Relaxed structures: Pmmn Cu3Sn(001) on Cmcm HfGe2(021)

4 cells of Cu3Sn(001) on 3 of HfGe2(021), with [2-10] along [31-2]; the film is strained by +3.9% and −2.5% in the plane and −0.6% along its normal. The learned potential PET-MAD placed the film on the substrate, for up to three pairs of terminations. DFT then relaxed up to 6 Å on each side of the interface, with the rest of the substrate held and the rest of the film rigid, and the same atoms of each slab alone.

The interface (72 Cu, 48 Ge, 24 Hf and 24 Sn atoms), relaxed in r2SCAN+rVV10:
168
Lattice="5.6696 8.3498 0 -5.6696 8.3498 0 0 0 40.32" pbc="T T F"
Ge -1.886 5.053 6.868
Ge 1.893 5.053 6.868
Ge 0.003 13.403 6.868
Ge -3.775 9.561 7.126
Ge 0.004 9.561 7.126
Ge 3.784 9.561 7.126
Hf -3.779 6.831 8.055
Hf 0 6.831 8.055
Hf 3.78 6.831 8.055
Hf -0.001 3.294 8.229
Hf -1.891 11.644 8.229
Hf 1.888 11.644 8.229
Ge 0.003 0.497 8.749
Ge -1.887 8.847 8.749
Ge 1.893 8.847 8.749
Ge -1.891 5.274 9.352
Ge 1.889 5.274 9.352
Ge -0.001 13.624 9.352
Ge -1.891 2.855 10.166
Ge 1.888 2.855 10.166
Ge -0.001 11.205 10.166
Ge -3.779 7.943 10.617
Ge 0 7.943 10.617
Ge 3.78 7.943 10.617
Hf -0.001 5.174 11.349
Hf -1.891 13.524 11.349
Hf 1.889 13.524 11.349
Hf -0.002 1.496 11.599
Hf -1.891 9.846 11.599
Hf 1.888 9.846 11.599
Ge -1.89 7.091 12.28
Ge 1.89 7.091 12.28
Ge 0 15.441 12.28
Ge -1.89 3.712 12.677
Ge 1.89 3.712 12.677
Ge 0 12.062 12.677
Ge -3.78 9.644 13.556
Ge 0 9.644 13.556
Ge 3.78 9.644 13.556
Ge -3.78 6.265 13.953
Ge 0 6.265 13.953
Ge 3.78 6.265 13.953
Hf -1.889 11.839 14.633
Hf -0.009 3.515 14.658
Hf 1.899 11.865 14.658
Hf -1.89 8.186 14.907
Hf 1.904 8.207 14.895
Hf -0.014 16.557 14.896
Ge 1.876 5.413 15.618
Ge 0.014 13.764 15.616
Ge -1.889 5.404 15.675
Ge -3.833 10.421 16.023
Ge 0.056 10.42 16.024
Ge 3.779 10.486 16.117
Ge -3.816 7.968 16.849
Ge 0.039 7.964 16.845
Ge 3.777 8.065 16.873
Ge -1.888 12.928 17.282
Ge 0.019 4.54 17.549
Ge 1.869 12.895 17.546
Hf -1.889 10.093 17.808
Hf 0.013 1.767 18.068
Hf 1.879 10.122 18.075
Hf 1.953 6.533 18.172
Hf -1.886 6.575 18.172
Hf -0.065 14.887 18.166
Ge 2.102 3.657 19.045
Ge -0.206 12.01 19.046
Ge -1.897 4.027 19.329
Ge -3.646 8.529 19.328
Ge -0.12 8.531 19.321
Ge 3.782 8.319 19.444
Cu 3.774 6.235 20.75
Cu 3.767 10.406 20.7
Sn 0.799 6.189 20.808
Cu -1.912 10.411 20.808
Sn 1.055 14.53 20.808
Sn 0.832 2.103 21.038
Cu -1.91 6.178 21.053
Sn 1.025 10.441 21.058
Cu 2.49 4.154 21.52
Cu -0.63 12.495 21.524
Cu -0.647 4.132 21.738
Cu -3.218 8.342 21.733
Cu -0.625 8.339 21.717
Cu 2.496 8.294 21.689
Cu 5.067 8.294 21.701
Cu 2.506 12.479 21.737
Cu 2.357 6.2 23.033
Cu -0.497 14.544 23.036
Cu -3.247 10.42 23.131
Cu -0.586 10.414 23.131
Cu -0.583 2.041 23.238
Cu -3.394 6.231 23.153
Cu -0.422 6.236 23.151
Cu 2.464 10.39 23.239
Cu 0.969 4.121 23.715
Cu 0.959 8.328 23.731
Cu 0.889 12.461 23.713
Cu -4.768 8.323 23.765
Sn -1.908 12.517 24.018
Sn -1.903 4.199 24.093
Sn 3.767 8.24 24.08
Sn -1.908 8.28 24.071
Sn 0.953 2.054 25.492
Sn 0.94 6.215 25.474
Sn 0.906 10.399 25.486
Sn 0.919 14.558 25.478
Cu -1.904 10.399 25.741
Cu 3.764 10.397 25.724
Cu -1.904 6.234 25.801
Cu 3.764 6.2 25.772
Cu -0.514 4.131 26.383
Cu 2.373 4.13 26.383
Cu -3.297 8.305 26.383
Cu -0.514 8.306 26.383
Cu 2.373 8.305 26.383
Cu 5.155 8.306 26.383
Cu -0.514 12.481 26.383
Cu 2.373 12.48 26.383
Cu -0.46 2.042 27.874
Cu -3.349 6.219 27.874
Cu -0.46 6.217 27.874
Cu 2.321 6.219 27.874
Cu -3.349 10.394 27.874
Cu -0.46 10.392 27.874
Cu 2.321 10.394 27.874
Cu -0.46 14.567 27.874
Cu 0.93 4.13 28.546
Cu -4.74 8.305 28.546
Cu 0.93 8.305 28.546
Cu 0.93 12.48 28.546
Sn -1.905 4.131 28.719
Sn -1.905 8.306 28.719
Sn 3.764 8.306 28.719
Sn -1.905 12.481 28.719
Sn 0.928 2.042 30.258
Sn 0.928 6.217 30.258
Sn 0.928 10.392 30.258
Sn 0.928 14.567 30.258
Cu -1.908 6.217 30.467
Cu 3.762 6.217 30.467
Cu -1.908 10.392 30.467
Cu 3.762 10.392 30.467
Cu -0.572 4.13 31.068
Cu 2.427 4.129 31.066
Cu -3.243 8.304 31.066
Cu -0.572 8.305 31.068
Cu 2.427 8.304 31.066
Cu 5.098 8.305 31.068
Cu -0.572 12.48 31.068
Cu 2.427 12.479 31.066
Cu -0.464 2.042 32.598
Cu -3.352 6.216 32.596
Cu -0.464 6.217 32.598
Cu 2.317 6.216 32.596
Cu -3.352 10.391 32.596
Cu -0.464 10.392 32.598
Cu 2.317 10.391 32.596
Cu -0.464 14.567 32.598
Cu 0.928 4.128 33.049
Cu -4.741 8.303 33.049
Cu 0.929 8.303 33.049
Cu 0.929 12.478 33.049
Sn -1.91 4.132 33.498
Sn -1.91 8.307 33.498
Sn 3.76 8.307 33.498
Sn -1.91 12.481 33.498

The strained slab of Pmmn Cu3Sn(001) alone (72 Cu and 24 Sn atoms), relaxed in r2SCAN+rVV10:
96
Lattice="5.6696 8.3498 0 -5.6696 8.3498 0 0 0 25.92" pbc="T T F"
Sn 0.928 2.017 6.553
Sn 0.928 6.192 6.553
Sn 0.928 10.367 6.553
Sn 0.928 14.542 6.553
Cu -1.906 6.192 7.099
Cu 3.764 6.192 7.099
Cu -1.906 10.367 7.099
Cu 3.764 10.367 7.099
Cu -0.45 4.105 7.553
Cu 2.308 4.105 7.553
Cu -3.362 8.28 7.553
Cu -0.45 8.28 7.553
Cu 2.308 8.28 7.553
Cu 5.219 8.28 7.553
Cu -0.45 12.455 7.553
Cu 2.308 12.455 7.553
Cu -0.384 2.018 9.037
Cu -3.429 6.192 9.036
Cu -0.383 6.192 9.037
Cu 2.241 6.192 9.036
Cu -3.429 10.367 9.036
Cu -0.384 10.367 9.037
Cu 2.241 10.367 9.036
Cu -0.383 14.542 9.037
Cu 0.929 4.105 9.733
Cu -4.741 8.28 9.733
Cu 0.929 8.28 9.733
Cu 0.929 12.455 9.733
Sn -1.906 4.105 9.823
Sn -1.906 8.28 9.823
Sn 3.764 8.28 9.823
Sn -1.906 12.455 9.823
Sn 0.93 2.018 11.412
Sn 0.93 6.193 11.412
Sn 0.93 10.367 11.412
Sn 0.93 14.542 11.412
Cu -1.905 6.193 11.527
Cu 3.765 6.193 11.527
Cu -1.905 10.367 11.527
Cu 3.765 10.367 11.527
Cu -0.514 4.106 12.196
Cu 2.373 4.104 12.196
Cu -3.296 8.279 12.196
Cu -0.514 8.281 12.196
Cu 2.373 8.279 12.196
Cu 5.155 8.281 12.196
Cu -0.514 12.456 12.196
Cu 2.373 12.454 12.196
Cu -0.46 2.016 13.687
Cu -3.348 6.193 13.687
Cu -0.46 6.191 13.687
Cu 2.321 6.193 13.687
Cu -3.348 10.368 13.687
Cu -0.46 10.366 13.687
Cu 2.321 10.368 13.687
Cu -0.46 14.541 13.687
Cu 0.93 4.104 14.358
Cu -4.74 8.279 14.358
Cu 0.93 8.279 14.358
Cu 0.93 12.454 14.358
Sn -1.905 4.105 14.531
Sn -1.905 8.28 14.531
Sn 3.764 8.28 14.531
Sn -1.905 12.455 14.531
Sn 0.928 2.017 16.071
Sn 0.928 6.192 16.071
Sn 0.929 10.367 16.071
Sn 0.929 14.541 16.071
Cu -1.908 6.191 16.28
Cu 3.762 6.191 16.28
Cu -1.908 10.366 16.28
Cu 3.762 10.366 16.28
Cu -0.572 4.105 16.881
Cu 2.427 4.104 16.879
Cu -3.242 8.278 16.879
Cu -0.571 8.28 16.881
Cu 2.427 8.278 16.879
Cu 5.098 8.28 16.881
Cu -0.572 12.454 16.881
Cu 2.427 12.453 16.879
Cu -0.464 2.017 18.411
Cu -3.352 6.191 18.408
Cu -0.464 6.192 18.411
Cu 2.318 6.191 18.408
Cu -3.352 10.366 18.408
Cu -0.464 10.367 18.411
Cu 2.318 10.366 18.408
Cu -0.464 14.541 18.411
Cu 0.929 4.103 18.862
Cu -4.741 8.278 18.862
Cu 0.929 8.278 18.862
Cu 0.929 12.453 18.862
Sn -1.91 4.106 19.311
Sn -1.91 8.281 19.311
Sn 3.76 8.281 19.311
Sn -1.91 12.456 19.311
